Relaxed point defects in GeAs4Se8 (F-43m)

Each is one defect in a periodic cell, named by the atoms that it adds and removes. Nearby atoms may have rearranged, and its site needn't be the most stable one. Unless it was free, the lattice is the bulk crystal's, which may come from another functional.

N in place of one Se atom (As16Ge4NSe31, charge +1), relaxed in r2SCAN+rVV10:
52
Lattice="0 10.9749 0 -10.9749 0 0 0 0 10.9749" pbc="T T T"
Ge -10.934 0.046 0.011
Ge -5.411 5.563 0.075
As -6.712 1.249 1.201
Se -4.168 1.321 1.249
As -9.732 4.26 1.206
As -1.243 6.777 1.221
As -4.202 9.732 1.218
Se -1.313 4.21 1.281
Se -9.656 6.806 1.253
Se -6.769 9.663 1.277
Se -9.597 1.38 1.417
Se -6.792 4.178 1.432
Se -1.318 9.66 1.404
Se -4.1 6.875 1.533
Se -6.825 1.284 4.076
Se -9.688 4.147 4.08
Se -1.47 6.818 4.136
Se -4.161 9.495 4.137
Se -1.251 1.34 4.226
Se -4.227 4.128 4.165
As -6.81 4.152 4.243
Se -6.839 6.742 4.168
Se -9.635 9.725 4.225
As -1.237 9.734 4.226
As -9.693 1.286 4.305
As -4.345 6.625 4.516
Ge -0.003 5.563 5.499
Ge -5.413 10.966 5.497
N -4.634 6.339 6.389
As -4.342 4.459 6.706
As -6.521 6.627 6.708
As -1.257 1.248 6.793
Se -9.648 1.328 6.824
Se -6.905 4.062 6.819
Se -1.458 4.223 6.805
Se -6.755 9.512 6.801
As -9.723 9.72 6.793
Se -1.301 9.673 6.825
Se -4.07 1.376 6.852
Se -9.592 6.903 6.855
Se -6.768 1.314 9.625
Se -1.38 1.378 9.637
Se -9.662 4.209 9.628
Se -4.107 4.175 9.642
Se -1.282 6.823 9.632
Se -6.804 6.867 9.646
Se -9.598 9.599 9.641
Se -4.153 9.692 9.631
As -4.227 1.273 9.664
As -1.281 4.263 9.673
As -9.697 6.748 9.67
As -6.717 9.695 9.674

N in place of one Se atom (As16Ge4NSe31, atomic moments summing to 0.7 μB), loosely relaxed in r2SCAN+rVV10:
52
Lattice="0 10.9749 0 -10.9749 0 0 0 0 10.9749" pbc="T T T"
Ge -5.426 5.55 0.054
As -6.722 1.242 1.234
As -9.74 4.255 1.234
As -1.263 6.76 1.241
As -4.218 9.715 1.241
Se -4.175 1.317 1.281
Se -1.322 4.19 1.299
Se -9.662 6.803 1.284
Se -6.786 9.657 1.297
Se -9.611 1.365 1.395
Se -6.818 4.158 1.381
Se -1.337 9.638 1.373
Se -4.11 6.867 1.499
Se -6.833 1.29 4.105
Se -9.682 4.142 4.107
Se -4.228 4.13 4.138
Se -6.843 6.741 4.14
Se -1.265 1.339 4.196
As -6.804 4.164 4.2
Se -1.439 6.844 4.17
Se -4.13 9.531 4.168
Se -9.635 9.708 4.195
As -1.245 9.729 4.234
As -9.702 1.273 4.273
As -4.333 6.638 4.506
Ge -5.401 0.021 5.519
Ge -10.95 5.573 5.523
N -4.622 6.349 6.385
As -4.334 4.465 6.687
As -6.505 6.635 6.687
Se -9.639 1.336 6.8
As -1.246 1.271 6.76
Se -6.886 4.085 6.79
Se -1.412 4.224 6.828
Se -6.749 9.558 6.824
As -9.701 9.729 6.759
Se -1.288 9.686 6.821
Se -4.063 1.402 6.875
Se -9.57 6.91 6.879
Se -6.772 1.302 9.646
Se -1.379 1.366 9.616
Se -9.671 4.201 9.645
Se -4.126 4.162 9.624
Se -6.815 6.848 9.625
Se -9.608 9.596 9.617
As -4.228 1.268 9.699
As -1.28 4.261 9.677
As -9.708 6.744 9.701
Se -1.296 6.818 9.652
As -6.715 9.694 9.676
Se -4.159 9.681 9.652
Ge -10.949 0.026 10.97

Zr in place of one As atom (As15Ge4Se32Zr, charge +1), relaxed in r2SCAN+rVV10:
52
Lattice="0 10.9749 0 -10.9749 0 0 0 0 10.9749" pbc="T T T"
Ge -5.461 5.511 0.046
As -6.771 1.194 1.183
As -9.78 4.193 1.184
As -1.236 6.752 1.243
As -4.222 9.732 1.242
Se -4.189 1.307 1.284
Se -1.333 4.156 1.298
Se -9.663 6.782 1.287
Se -6.814 9.639 1.296
Se -1.364 9.604 1.345
Se -9.639 1.333 1.37
Se -6.858 4.111 1.416
Se -4.125 6.849 1.437
Se -6.859 1.425 4.068
Se -9.544 4.11 4.073
Se -1.315 6.854 4.134
Se -4.118 9.655 4.134
As -9.783 1.19 4.199
Se -1.326 1.283 4.161
Zr -6.797 4.174 4.184
Se -4.116 4.216 4.2
Se -6.755 6.855 4.202
Se -9.685 9.645 4.16
As -1.276 9.692 4.246
As -4.208 6.763 4.27
Ge -5.472 0.061 5.497
Ge -10.911 5.497 5.497
As -9.725 9.721 6.749
As -1.252 1.234 6.753
Se -9.675 1.294 6.784
Se -1.318 4.117 6.826
As -4.215 4.267 6.755
As -6.711 6.742 6.755
Se -4.145 6.825 6.815
Se -1.33 9.637 6.815
Se -6.855 9.654 6.823
Se -4.138 1.402 6.887
Se -6.782 4.186 6.871
Se -9.566 6.826 6.886
Se -6.798 1.288 9.638
Se -1.406 1.344 9.596
Se -4.141 4.096 9.649
Se -9.685 4.17 9.639
Se -6.878 6.828 9.649
Se -9.624 9.564 9.596
As -4.234 1.24 9.723
As -1.278 4.245 9.695
As -9.727 6.733 9.726
Se -1.308 6.806 9.656
As -6.73 9.695 9.693
Se -4.167 9.664 9.655
Ge -0.011 10.958 10.936

Zr in place of one As atom (As15Ge4Se32Zr, charge -1), relaxed in r2SCAN+rVV10:
52
Lattice="0 10.9749 0 -10.9749 0 0 0 0 10.9749" pbc="T T T"
Ge -5.463 5.493 0.064
As -6.764 1.207 1.188
As -9.801 4.171 1.176
Se -1.348 4.162 1.284
As -1.248 6.74 1.257
Se -9.669 6.771 1.295
Se -1.379 9.615 1.332
Se -6.816 9.661 1.333
As -4.246 9.745 1.281
Se -4.234 1.289 1.378
Se -9.663 1.358 1.35
Se -6.857 4.103 1.431
Se -4.117 6.852 1.437
Se -7.099 1.558 3.905
Se -9.583 4.118 4.073
Se -1.356 6.852 4.11
Se -3.967 9.426 4.115
As -9.785 1.246 4.212
Se -1.441 1.259 4.192
Zr -6.844 4.146 4.202
Se -4.196 4.074 4.225
Se -6.786 6.868 4.213
Se -9.594 9.712 4.166
As -1.28 9.694 4.21
As -4.218 6.74 4.252
Ge -5.438 0.058 5.377
Ge -10.925 5.512 5.487
As -1.327 1.224 6.745
Se -9.628 1.299 6.748
As -4.297 4.223 6.728
As -9.674 9.758 6.708
Se -1.362 4.154 6.83
As -6.73 6.812 6.752
Se -4.173 6.798 6.816
Se -1.299 9.644 6.791
Se -6.811 4.142 6.872
Se -9.574 6.849 6.878
Se -6.758 9.539 6.877
Se -4.036 1.349 6.998
Se -6.776 1.253 9.553
Se -1.413 1.354 9.588
Se -4.139 4.111 9.633
Se -9.7 4.174 9.634
As -1.321 4.27 9.644
Se -1.309 6.809 9.641
Se -9.625 9.581 9.584
As -6.72 9.694 9.643
Se -4.172 9.662 9.646
As -4.225 1.225 9.675
As -9.709 6.737 9.723
Se -6.874 6.807 9.655
Ge -0.013 10.973 10.924

Zr in place of one As atom (As15Ge4Se32Zr, atomic moments summing to 0.6 μB), loosely relaxed in r2SCAN+rVV10:
52
Lattice="0 10.9749 0 -10.9749 0 0 0 0 10.9749" pbc="T T T"
Ge -5.47 5.502 0.062
As -6.771 1.201 1.195
As -9.772 4.196 1.193
Se -4.202 1.307 1.293
Se -1.336 4.164 1.296
Se -9.663 6.769 1.294
As -1.247 6.753 1.254
Se -6.806 9.637 1.294
Se -1.362 9.607 1.334
As -4.219 9.721 1.253
Se -9.641 1.331 1.371
Se -6.877 4.094 1.432
Se -4.116 6.855 1.451
Se -6.888 1.414 4.058
Se -9.556 4.081 4.058
Se -1.353 6.872 4.129
Se -4.1 9.616 4.129
As -9.766 1.204 4.196
Se -1.319 1.299 4.166
Zr -6.826 4.143 4.167
Se -4.119 4.202 4.219
Se -6.768 6.848 4.22
Se -9.671 9.65 4.166
As -1.276 9.692 4.234
As -4.214 6.757 4.266
Ge -5.457 0.068 5.474
Ge -10.901 5.514 5.473
As -1.253 1.26 6.742
As -9.708 9.721 6.742
Se -9.667 1.304 6.771
As -4.208 4.249 6.77
Se -1.328 4.153 6.826
As -6.725 6.756 6.771
Se -4.158 6.811 6.818
Se -6.818 9.641 6.826
Se -1.317 9.652 6.804
Se -4.127 1.409 6.899
Se -6.776 4.193 6.882
Se -9.56 6.841 6.9
Se -6.795 1.285 9.642
Se -1.409 1.348 9.594
Se -4.14 4.095 9.645
Se -9.684 4.173 9.64
Se -6.878 6.83 9.644
Se -9.622 9.56 9.594
As -4.235 1.254 9.72
As -1.288 4.247 9.68
As -9.715 6.732 9.722
Se -1.305 6.799 9.657
As -6.725 9.684 9.678
Se -4.173 9.667 9.656
Ge -0.006 10.963 10.927
